Relaxed structures from a DFT study of the reaction Zr-O-H* + Hf(NMe2)4 → Zr-O-Hf(NMe2)3* + HNMe2 (next cycle's ligand exchange; following O-H* + ZrCl4 → O-ZrCl3* + HCl and then O-ZrCl3* + H2O → O-ZrCl2(OH)* + HCl and then O-ZrCl2(OH)* + H2O → O-ZrCl(OH)2* + HCl and then O-ZrCl(OH)2* + H2O → O-Zr(OH)3* + HCl; the grafted Zr is bonded to one O and one OH of the surface) on α-cristobalite SiO2(101) with 4.9 single silanols per nm²

They can include metastable forms and reference structures, such as a clean host or a free molecule. Learned potentials proposed many of the starting structures, and made any amorphous part.

A slab (C6H35HfN3O67Si32Zr), relaxed in r2SCAN+rVV10 with the first 40 atoms held:
145
Lattice="12.8567 0 0 -2.0524 12.6918 0 0 0 32.5" pbc="T T F"
H 7.08 2.814 6
H 3.353 5.987 6
H -0.375 9.16 6
H 8.755 12.333 6
H 1.73 0.184 6.474
H 10.859 3.357 6.474
H 7.132 6.53 6.474
H 3.405 9.703 6.474
O 5.86 1.102 7.332
O 2.133 4.275 7.332
O 11.262 7.448 7.332
O 7.535 10.621 7.332
Si 6.589 2.542 7.355
Si 2.862 5.715 7.355
Si -0.866 8.888 7.355
Si 8.264 12.061 7.355
Si 2.254 0.295 7.843
O 9.267 0.518 7.774
Si 11.383 3.467 7.843
O 5.539 3.691 7.774
Si 7.656 6.64 7.843
O 1.812 6.864 7.774
Si 3.929 9.813 7.843
O 10.941 10.037 7.774
O 0 2.816 7.898
O 9.129 5.989 7.898
O 5.402 9.162 7.898
O 1.675 12.335 7.898
Si 5.232 0.017 8.345
O 2.383 1.84 8.29
Si 1.505 3.19 8.345
O 11.512 5.013 8.29
Si 10.634 6.363 8.345
O 7.785 8.186 8.29
Si 6.907 9.536 8.345
O 4.058 11.358 8.29
O 7.806 2.577 8.414
O 4.078 5.75 8.414
O 0.351 8.923 8.414
O 9.481 12.096 8.414
Si 9.108 1.721 8.848
Si 1.646 8.062 8.848
O 10.408 2.677 8.864
Si 5.376 4.893 8.854
O 6.681 5.846 8.863
O 2.952 9.017 8.866
Si 10.781 11.238 8.852
O -0.773 12.194 8.864
O 5.237 0.669 9.824
O 1.561 3.836 9.817
O 10.643 6.999 9.83
O 6.925 10.148 9.839
O 8.941 1.136 10.348
O 1.412 7.463 10.326
O 5.18 4.328 10.354
O 10.596 10.67 10.352
O 0.126 2.136 11.199
O 1.821 11.642 11.242
Si 4.593 0.399 11.276
Si 0.892 3.562 11.25
O 9.215 5.359 11.291
Si 10.012 6.768 11.296
O 5.53 8.478 11.326
Si 6.311 9.888 11.306
O -0.152 4.748 11.575
O 5.29 11.104 11.65
O 3.559 1.566 11.682
O 9.02 7.984 11.665
Si 1.952 7.624 11.842
Si 9.456 1.367 11.866
Si 5.682 4.509 11.884
Si -1.73 10.866 11.871
O 3.421 6.978 11.979
O 10.921 0.746 12.117
O 7.153 3.873 12.072
O -0.265 10.224 12.064
O 9.555 2.929 12.237
O 2.092 9.183 12.238
O 5.79 6.056 12.328
Si 1.284 10.578 12.35
O -1.597 12.43 12.256
O 5.796 0.441 12.369
Si 12.474 1.112 12.353
O 2.038 3.579 12.389
Si 8.68 4.283 12.382
O 11.201 6.753 12.393
Si 4.92 7.424 12.408
O 7.484 9.949 12.415
Si -0.353 5.86 12.736
Si 5.079 12.302 12.699
O 8.406 0.579 12.825
Si 3.356 2.734 12.799
O 4.656 3.693 12.833
O 0.932 6.838 12.824
Si 8.823 9.12 12.811
O 10.093 10.115 12.855
O -0.16 1.822 13.807
O 5.015 8.135 13.846
O 1.561 11.216 13.802
O 8.787 4.886 13.883
O -0.662 5.108 14.147
H 0.742 1.787 14.156
H -0.427 4.173 14.2
H 9.666 5.105 14.213
O 4.725 11.653 14.184
O 3.005 2.128 14.256
O 8.68 8.492 14.294
H 5.113 10.801 14.446
H 7.878 7.994 14.479
H 4.478 7.805 14.646
H 3.974 5.419 14.698
H 3.699 1.714 14.812
H 2.32 5.988 15.004
H -0.738 7.648 14.999
H 0.024 9.236 15.007
Zr 2.72 11.527 15.368
C 3.293 5.815 15.465
C -0.288 8.408 15.649
O 4.859 0.789 15.792
H 5.831 6.42 15.891
N 3.808 7.051 16.04
O 3.801 10.058 15.972
H 3.18 5.023 16.222
H 5.437 1.398 16.254
H -1.101 8.766 16.304
H 0.13 5.881 16.428
N 0.825 7.88 16.406
C 5.125 6.823 16.633
O 1.492 10.646 16.768
Hf 2.669 8.633 16.853
H 0.536 10.644 16.852
H 5.541 7.757 17.018
C 0.45 6.672 17.118
H 5.08 6.104 17.464
H 1.295 6.281 17.694
H -0.372 6.854 17.826
N 3.122 8.487 18.825
H 3.439 10.565 18.925
H 3.005 6.404 19.061
C 3.215 7.302 19.647
C 3.497 9.678 19.561
H 4.526 9.61 19.946
H 4.223 7.187 20.073
H 2.834 9.851 20.422
H 2.507 7.329 20.488

A slab (C6H35HfN3O67Si32Zr), relaxed in r2SCAN+rVV10 with the first 40 atoms held:
145
Lattice="12.8567 0 0 -2.0524 12.6918 0 0 0 32.5" pbc="T T F"
H 7.08 2.814 6
H 3.353 5.987 6
H -0.375 9.16 6
H 8.755 12.333 6
H 1.73 0.184 6.474
H 10.859 3.357 6.474
H 7.132 6.53 6.474
H 3.405 9.703 6.474
O 5.86 1.102 7.332
O 2.133 4.275 7.332
O 11.262 7.448 7.332
O 7.535 10.621 7.332
Si 6.589 2.542 7.355
Si 2.862 5.715 7.355
Si -0.866 8.888 7.355
Si 8.264 12.061 7.355
Si 2.254 0.295 7.843
O 9.267 0.518 7.774
Si 11.383 3.467 7.843
O 5.539 3.691 7.774
Si 7.656 6.64 7.843
O 1.812 6.864 7.774
Si 3.929 9.813 7.843
O 10.941 10.037 7.774
O 0 2.816 7.898
O 9.129 5.989 7.898
O 5.402 9.162 7.898
O 1.675 12.335 7.898
Si 5.232 0.017 8.345
O 2.383 1.84 8.29
Si 1.505 3.19 8.345
O 11.512 5.013 8.29
Si 10.634 6.363 8.345
O 7.785 8.186 8.29
Si 6.907 9.536 8.345
O 4.058 11.358 8.29
O 7.806 2.577 8.414
O 4.078 5.75 8.414
O 0.351 8.923 8.414
O 9.481 12.096 8.414
Si 9.108 1.721 8.849
Si 1.646 8.062 8.847
O 10.408 2.676 8.864
Si 5.376 4.894 8.855
O 6.682 5.845 8.863
O 2.951 9.017 8.866
Si 10.782 11.238 8.851
O -0.773 12.194 8.864
O 5.238 0.669 9.825
O 1.559 3.835 9.817
O 10.643 6.997 9.831
O 6.931 10.149 9.838
O 8.938 1.138 10.349
O 1.408 7.458 10.323
O 5.177 4.336 10.357
O 10.598 10.67 10.352
O 0.118 2.139 11.2
Si 0.889 3.563 11.25
O 1.807 11.645 11.229
Si 4.588 0.397 11.273
O 9.216 5.354 11.292
Si 10.01 6.764 11.296
O 5.526 8.472 11.308
Si 6.308 9.881 11.299
O -0.153 4.751 11.574
O 5.285 11.098 11.635
O 3.561 1.569 11.682
O 9.017 7.981 11.664
Si 1.951 7.625 11.836
Si 9.446 1.364 11.871
Si 5.675 4.52 11.889
Si -1.735 10.869 11.872
O 3.417 6.979 11.976
O 10.913 0.748 12.123
O 7.145 3.881 12.076
O -0.271 10.227 12.075
O 2.09 9.187 12.221
O 9.541 2.924 12.251
O 5.783 6.065 12.34
Si 1.282 10.58 12.342
O -1.606 12.433 12.259
O 5.787 0.426 12.373
Si 12.466 1.115 12.354
O 2.033 3.578 12.389
Si 8.672 4.284 12.385
O 11.196 6.75 12.398
Si 4.913 7.438 12.412
O 7.475 9.942 12.415
Si -0.354 5.863 12.735
Si 5.073 12.287 12.693
O 8.397 0.567 12.824
Si 3.354 2.736 12.799
O 4.649 3.7 12.836
O 0.926 6.848 12.824
Si 8.818 9.117 12.808
O 10.085 10.117 12.853
O -0.167 1.827 13.808
O 4.994 8.166 13.837
O 1.579 11.217 13.789
O 8.782 4.894 13.884
O -0.648 5.107 14.148
H 0.737 1.796 14.154
H -0.436 4.166 14.188
H 9.661 5.119 14.21
O 4.722 11.615 14.172
O 3 2.13 14.255
O 8.683 8.488 14.292
H 5.118 10.76 14.412
H 7.892 7.97 14.47
H 4.035 5.466 14.676
H 4.453 7.822 14.668
H 3.689 1.708 14.811
H 2.374 6.039 14.917
H -0.789 7.527 15.134
H -0.201 9.183 15.168
C 3.332 5.881 15.413
Zr 2.729 11.519 15.366
O 4.837 0.776 15.809
C -0.4 8.31 15.795
H 5.846 6.456 15.912
N 3.837 7.134 15.965
O 3.799 10.077 16.051
H 3.197 5.109 16.186
H 5.371 1.379 16.328
H 0.382 5.802 16.393
N 0.794 7.881 16.487
H -1.216 8.559 16.491
C 5.127 6.904 16.614
H 0.472 10.595 16.699
O 1.431 10.612 16.681
Hf 2.634 8.65 16.885
H 5.557 7.848 16.961
C 0.616 6.587 17.122
H 5.044 6.229 17.477
H 1.533 6.28 17.645
H -0.191 6.608 17.87
H 4.877 9.539 18.554
N 3.042 8.553 18.866
C 4.291 9.101 19.365
H 1.273 7.662 19.567
H 4.91 8.33 19.848
C 2.226 8.035 19.943
H 4.11 9.891 20.108
H 2.727 7.211 20.475
H 2.008 8.815 20.686

A slab (C6H35HfN3O67Si32Zr), relaxed in r2SCAN+rVV10 with the first 40 atoms held:
145
Lattice="12.8567 0 0 -2.0524 12.6918 0 0 0 32.5" pbc="T T F"
H 7.08 2.814 6
H 3.353 5.987 6
H -0.375 9.16 6
H 8.755 12.333 6
H 1.73 0.184 6.474
H 10.859 3.357 6.474
H 7.132 6.53 6.474
H 3.405 9.703 6.474
O 5.86 1.102 7.332
O 2.133 4.275 7.332
O 11.262 7.448 7.332
O 7.535 10.621 7.332
Si 6.589 2.542 7.355
Si 2.862 5.715 7.355
Si -0.866 8.888 7.355
Si 8.264 12.061 7.355
Si 2.254 0.295 7.843
O 9.267 0.518 7.774
Si 11.383 3.467 7.843
O 5.539 3.691 7.774
Si 7.656 6.64 7.843
O 1.812 6.864 7.774
Si 3.929 9.813 7.843
O 10.941 10.037 7.774
O 0 2.816 7.898
O 9.129 5.989 7.898
O 5.402 9.162 7.898
O 1.675 12.335 7.898
Si 5.232 0.017 8.345
O 2.383 1.84 8.29
Si 1.505 3.19 8.345
O 11.512 5.013 8.29
Si 10.634 6.363 8.345
O 7.785 8.186 8.29
Si 6.907 9.536 8.345
O 4.058 11.358 8.29
O 7.806 2.577 8.414
O 4.078 5.75 8.414
O 0.351 8.923 8.414
O 9.481 12.096 8.414
Si 1.645 8.063 8.846
Si 9.106 1.719 8.856
O 10.408 2.675 8.865
Si 5.378 4.895 8.852
O 6.682 5.846 8.863
O 2.951 9.016 8.865
Si 10.781 11.238 8.851
O -0.775 12.195 8.863
O 5.227 0.661 9.826
O 1.543 3.827 9.825
O 10.654 6.999 9.827
O 6.954 10.169 9.829
O 1.405 7.454 10.319
O 10.593 10.662 10.346
O 8.929 1.153 10.364
O 5.188 4.34 10.358
O 0.098 2.146 11.226
O 5.506 8.494 11.228
Si 4.586 0.414 11.286
Si 0.877 3.566 11.264
O 9.24 5.322 11.265
Si 10.013 6.748 11.281
Si 6.311 9.893 11.279
O 1.774 11.68 11.28
O -0.155 4.761 11.6
O 8.989 7.944 11.636
O 5.287 11.102 11.618
O 3.587 1.617 11.676
Si 1.944 7.647 11.83
Si 9.42 1.349 11.898
Si 5.671 4.55 11.889
Si -1.751 10.858 11.871
O 3.415 7.002 11.969
O 10.894 0.746 12.142
O 7.14 3.92 12.115
O -0.288 10.22 12.08
O 2.085 9.208 12.198
O 9.507 2.908 12.305
O 5.789 6.104 12.312
Si 4.92 7.475 12.348
O -1.627 12.425 12.252
O 5.799 0.439 12.364
Si 12.449 1.107 12.369
O 2.021 3.584 12.405
Si 8.681 4.294 12.389
O 11.187 6.763 12.393
O 7.46 9.907 12.413
Si 1.259 10.588 12.376
Si -0.358 5.888 12.747
Si 5.049 12.255 12.712
Si 3.359 2.765 12.807
O 4.632 3.766 12.846
O 0.926 6.871 12.826
Si 8.807 9.078 12.786
O 10.05 10.106 12.832
O 8.378 0.54 12.851
O -0.174 1.794 13.832
O 5.034 8.241 13.761
O 1.535 11.17 13.842
O 8.835 4.975 13.863
H 0.732 1.753 14.17
H 9.738 5.073 14.191
O -0.676 5.169 14.175
O 4.676 11.529 14.155
O 3.051 2.149 14.267
H -0.373 4.26 14.278
H 8.317 7.511 14.283
O 8.688 8.398 14.251
H 4.983 10.614 14.266
H 3.203 5.85 14.478
H 4.761 7.745 14.619
H 3.804 1.738 14.759
H 5.614 5.473 15.01
H 5.928 1.318 15.32
H 2.285 7.002 15.448
O 5.099 0.856 15.461
C 3.096 6.267 15.489
Zr 2.578 11.59 15.468
N 4.341 6.888 15.946
C 5.424 5.911 15.999
H 2.782 5.449 16.149
H 6.557 9.242 16.072
O 3.602 10.083 16.186
H 6.346 6.384 16.344
H 5.189 5.082 16.681
O 1.183 11.659 16.823
H 7.815 8.504 17.05
C 6.966 9.199 17.09
H 0.399 12.151 17.06
Hf 4.137 8.527 17.228
H 7.361 10.197 17.326
N 5.959 8.767 18.046
H 1.44 9.686 18.521
N 2.795 8.092 18.658
H 0.698 8.123 18.908
H 3.935 6.347 18.976
C 1.58 8.757 19.078
H 2.191 6.126 19.178
C 3.018 6.831 19.34
H 7.299 7.912 19.434
C 6.48 8.643 19.387
H 6.876 9.6 19.756
H 5.695 8.32 20.072
H 1.609 8.999 20.149
H 3.134 6.969 20.424

A slab (C6H35HfN3O67Si32Zr), relaxed in r2SCAN+rVV10 with the first 40 atoms held:
145
Lattice="12.8567 0 0 -2.0524 12.6918 0 0 0 32.5" pbc="T T F"
H 7.08 2.814 6
H 3.353 5.987 6
H -0.375 9.16 6
H 8.755 12.333 6
H 1.73 0.184 6.474
H 10.859 3.357 6.474
H 7.132 6.53 6.474
H 3.405 9.703 6.474
O 5.86 1.102 7.332
O 2.133 4.275 7.332
O 11.262 7.448 7.332
O 7.535 10.621 7.332
Si 6.589 2.542 7.355
Si 2.862 5.715 7.355
Si -0.866 8.888 7.355
Si 8.264 12.061 7.355
Si 2.254 0.294 7.843
O 9.266 0.518 7.774
Si 11.383 3.467 7.843
O 5.539 3.691 7.774
Si 7.656 6.64 7.843
O 1.812 6.864 7.774
Si 3.929 9.813 7.843
O 10.942 10.037 7.774
O 0 2.816 7.898
O 9.129 5.989 7.898
O 5.402 9.162 7.898
O 1.675 12.335 7.898
Si 5.232 0.017 8.345
O 2.383 1.84 8.29
Si 1.505 3.19 8.345
O 11.512 5.013 8.29
Si 10.634 6.363 8.345
O 7.785 8.186 8.29
Si 6.907 9.536 8.345
O 4.058 11.358 8.29
O 7.806 2.577 8.414
O 4.078 5.75 8.414
O 0.351 8.923 8.414
O 9.48 12.096 8.414
Si 9.109 1.721 8.849
Si 1.651 8.063 8.846
O 10.407 2.678 8.864
Si 5.375 4.891 8.854
O 6.679 5.845 8.863
O 2.951 9.022 8.864
Si 10.779 11.238 8.851
O -0.774 12.193 8.864
O 5.244 0.666 9.826
O 1.541 3.844 9.816
O 10.638 7.001 9.83
O 6.922 10.166 9.831
O 5.172 4.31 10.347
O 1.461 7.452 10.328
O 10.577 10.666 10.346
O 8.951 1.136 10.35
O 0.108 2.171 11.227
O 1.756 11.698 11.24
Si 4.575 0.428 11.273
Si 0.881 3.595 11.26
O 9.187 5.382 11.294
Si 9.99 6.787 11.292
O 5.485 8.518 11.297
Si 6.289 9.917 11.289
O -0.153 4.79 11.594
O 8.999 8.011 11.644
O 5.276 11.14 11.634
O 3.578 1.634 11.65
Si 1.959 7.671 11.85
Si 9.453 1.385 11.871
Si 5.673 4.517 11.875
Si -1.756 10.873 11.865
O 7.138 3.868 12.076
O 3.424 7.047 12.103
O -0.295 10.221 12.058
O 10.914 0.768 12.153
O 9.548 2.951 12.224
O 5.814 6.08 12.242
O 2.088 9.241 12.195
O -1.612 12.44 12.232
Si 1.245 10.617 12.345
O 5.767 0.442 12.383
Si 12.473 1.127 12.371
O 2.033 3.624 12.39
Si 8.662 4.296 12.38
O 11.171 6.779 12.399
Si 4.964 7.444 12.41
O 7.454 9.973 12.405
Si -0.366 5.913 12.743
Si 5.065 12.329 12.694
O 8.388 0.608 12.825
Si 3.348 2.768 12.797
O 0.902 6.917 12.818
Si 8.791 9.137 12.798
O 4.634 3.752 12.852
O 10.063 10.132 12.855
O -0.131 1.802 13.834
O 1.525 11.222 13.801
O 8.767 4.89 13.884
O 5.266 8.031 13.879
H 0.79 1.794 14.14
O 2.974 2.119 14.225
O -0.652 5.198 14.177
H 9.636 5.159 14.202
O 4.757 11.638 14.184
H -0.385 4.276 14.267
O 8.616 8.495 14.271
H 7.777 8.048 14.433
H 5.284 10.858 14.417
H 4.624 8.53 14.453
H 3.604 1.535 14.717
H 2.702 7.158 14.818
H 0.956 8.544 14.882
H -0.342 9.731 15.064
H 3.576 5.702 15.3
Zr 2.79 11.254 15.343
H 1.807 5.774 15.448
O 3.785 9.494 15.479
C 2.731 6.357 15.556
C 0.361 9.093 15.612
O 4.638 0.556 15.652
H 5.16 1.148 16.197
H -0.218 8.366 16.193
N 1.228 9.899 16.49
N 2.866 6.896 16.903
H -0.259 11.369 16.859
Hf 3.006 8.907 17.235
O 3.549 11.121 17.339
C 0.392 10.68 17.411
H 3.797 5.138 17.597
H 2.053 5.199 17.871
C 2.967 5.809 17.858
H -0.256 10.028 18.009
H 1.012 11.262 18.094
H 3.314 11.651 18.102
H 3.147 6.185 18.865
H 1.445 7.892 19.219
N 3.215 9.043 19.266
H 4.855 10.279 19.627
C 2.112 8.387 19.942
C 4.064 9.766 20.176
H 1.499 9.103 20.508
H 2.446 7.607 20.643
H 3.502 10.521 20.751
H 4.541 9.1 20.91

A slab (C6H35HfN3O67Si32Zr), relaxed in r2SCAN+rVV10 with the first 40 atoms held:
145
Lattice="12.8567 0 0 -2.0524 12.6918 0 0 0 32.5" pbc="T T F"
H 7.08 2.814 6
H 3.353 5.987 6
H -0.375 9.16 6
H 8.755 12.333 6
H 1.73 0.184 6.474
H 10.859 3.357 6.474
H 7.132 6.53 6.474
H 3.405 9.703 6.474
O 5.86 1.102 7.332
O 2.133 4.275 7.332
O 11.262 7.448 7.332
O 7.535 10.621 7.332
Si 6.589 2.542 7.355
Si 2.862 5.715 7.355
Si -0.866 8.888 7.355
Si 8.264 12.061 7.355
Si 2.254 0.294 7.843
O 9.266 0.518 7.774
Si 11.383 3.467 7.843
O 5.539 3.691 7.774
Si 7.656 6.64 7.843
O 1.812 6.864 7.774
Si 3.929 9.813 7.843
O 10.942 10.037 7.774
O 0 2.816 7.898
O 9.129 5.989 7.898
O 5.402 9.162 7.898
O 1.675 12.335 7.898
Si 5.232 0.017 8.345
O 2.383 1.84 8.29
Si 1.505 3.19 8.345
O 11.512 5.013 8.29
Si 10.634 6.363 8.345
O 7.785 8.186 8.29
Si 6.907 9.536 8.345
O 4.058 11.358 8.29
O 7.806 2.577 8.414
O 4.078 5.75 8.414
O 0.351 8.923 8.414
O 9.48 12.096 8.414
Si 9.108 1.721 8.849
Si 1.649 8.064 8.846
O 10.407 2.678 8.864
Si 5.376 4.891 8.852
O 6.679 5.846 8.864
O 2.952 9.019 8.866
Si 10.78 11.238 8.852
O -0.774 12.194 8.863
O 5.244 0.666 9.826
O 1.543 3.841 9.818
O 10.638 7.003 9.829
O 6.929 10.16 9.833
O 8.944 1.137 10.349
O 5.177 4.301 10.342
O 1.442 7.466 10.331
O 10.586 10.664 10.347
O 0.104 2.17 11.227
O 1.777 11.672 11.23
Si 4.579 0.412 11.273
Si 0.886 3.588 11.264
O 9.206 5.37 11.292
Si 10.001 6.781 11.294
O 5.492 8.508 11.292
Si 6.294 9.91 11.291
O -0.139 4.788 11.602
O 5.281 11.132 11.63
O 3.574 1.608 11.66
O 9 7.996 11.654
Si 9.454 1.374 11.869
Si 5.684 4.503 11.867
Si 1.952 7.662 11.85
Si -1.747 10.874 11.867
O 10.915 0.752 12.135
O 7.151 3.863 12.07
O 3.421 7.032 12.064
O -0.286 10.226 12.063
O 9.557 2.938 12.233
O 5.82 6.068 12.234
O 2.081 9.225 12.239
O -1.604 12.441 12.229
O 5.771 0.431 12.382
Si 12.47 1.122 12.367
O 2.042 3.606 12.391
Si 8.676 4.287 12.379
O 11.186 6.779 12.394
Si 4.959 7.424 12.386
O 7.453 9.956 12.414
Si 1.254 10.619 12.358
Si 5.066 12.316 12.696
O 8.393 0.595 12.824
Si 3.358 2.754 12.798
O 4.648 3.733 12.841
Si -0.36 5.907 12.753
O 0.918 6.902 12.838
Si 8.801 9.131 12.802
O 10.06 10.137 12.847
O -0.152 1.796 13.832
O 1.535 11.254 13.8
O 8.779 4.891 13.881
O 5.202 7.997 13.875
H 0.752 1.749 14.176
O 3.002 2.123 14.239
H 9.657 5.114 14.211
O -0.67 5.192 14.181
O 4.762 11.636 14.185
H -0.367 4.284 14.294
H 4.477 8.496 14.342
O 8.645 8.496 14.282
H 7.881 7.927 14.42
H 5.412 10.984 14.481
H 2.575 8.851 14.604
H 3.663 1.595 14.743
O 3.276 9.296 15.098
H 2.66 6.18 15.241
Zr 2.73 11.39 15.391
O 4.844 0.687 15.672
H 5.684 9.389 15.876
H 5.444 1.378 15.955
H 1.14 6.631 16.037
C 2.159 6.282 16.218
H 6.37 11.006 16.21
H 4.786 6.64 16.36
H 2.088 5.273 16.648
C 5.748 10.192 16.615
O 1.661 10.604 16.824
N 4.421 10.668 17.002
N 2.86 7.192 17.09
C 4.243 6.819 17.301
Hf 2.861 9.19 17.46
H 6.306 9.799 17.475
H 5.197 12.553 17.588
H 4.792 7.625 17.835
H 4.356 5.931 17.941
C 4.578 11.741 17.992
H 3.607 12.159 18.263
H 5.057 11.381 18.91
N 2.721 9.298 19.49
H 1.956 11.259 19.499
H 3.269 7.309 19.893
C 2.274 10.485 20.198
C 2.983 8.218 20.422
H 1.416 10.252 20.843
H 3.062 10.9 20.844
H 2.091 7.987 21.022
H 3.787 8.477 21.126
